La2Rh2PdSn3 (Amm2)

La2Rh2PdSn3 was derived from La2Rh2PdSi3 (Amm2; itself a constructed crystal) by replacing Si by Sn.

VASP relaxed the cell in r2SCAN, with PBE PAW potentials (Rh_pv, Pd, Sn_d, La), a 500 eV cutoff, Gaussian smearing of 0.1 eV. That geometry also served for EV93 (VASP). A copy was also relaxed with PBEsol (GPAW) and the machine-learned potential PET-MAD-S 1.6.

Computing times, on virtual CPUs of a shared Intel Xeon server
Method | k-points | One run
r2SCAN (VASP) | 9×9×9 | not given
r2SCAN (GPAW) | 9×9×9 | 40 min on 8 CPUs
PBEsol (GPAW) | 9×9×9 | 14 min on 8 CPUs
EV93 (VASP) | 9×9×9 | not given
PET-MAD-S 1.6 | n/a | under 1 s on 1 CPU
One run is the wall time to compute the 8-atom cell from scratch, at fixed geometry with those k-points, plus any analysis of its bands, orbitals and charges, which differs between methods.

EV93 is Engel and Vosko's GGA, whose exchange was fitted to atoms' potentials and not to energies. The density of states is a broadened average over interpolated bands, and can be 20% or more from the value at the Fermi level itself.

data_La2Rh2PdSn3
_symmetry_space_group_name_H-M 'Amm2'
_symmetry_Int_Tables_number 38
_cell_length_a 4.537
_cell_length_b 4.361
_cell_length_c 19.093
_cell_angle_alpha 90
_cell_angle_beta 90
_cell_angle_gamma 90
loop_
_atom_site_label
_atom_site_fract_x
_atom_site_fract_y
_atom_site_fract_z
Sn1 0 0 0.2216
Sn2 0.5 0 0.5762
Sn3 0.5 0 0.427
Rh1 0 0 0.6457
Rh2 0.5 0 0.1508
Pd1 0 0 0.359
La1 0 0 0.0043
La2 0.5 0 0.7894

Method | Formation energy (eV/atom) | Volume per atom (Å³) | Bulk modulus (GPa) | Density of states at E_F (states/eV per atom)
r2SCAN | −0.845 | 23.61 | n/a | 0.57
PBEsol | −0.783 | 22.88 | n/a | 0.65
PET-MAD-S 1.6 | −0.836 | 23.39 | 83 | n/a
EV93 | n/a | n/a | n/a | 0.64

It has no band gap in r2SCAN.

At 0 K, PET-MAD-S 1.6 finds no imaginary vibration in a supercell of 64 atoms.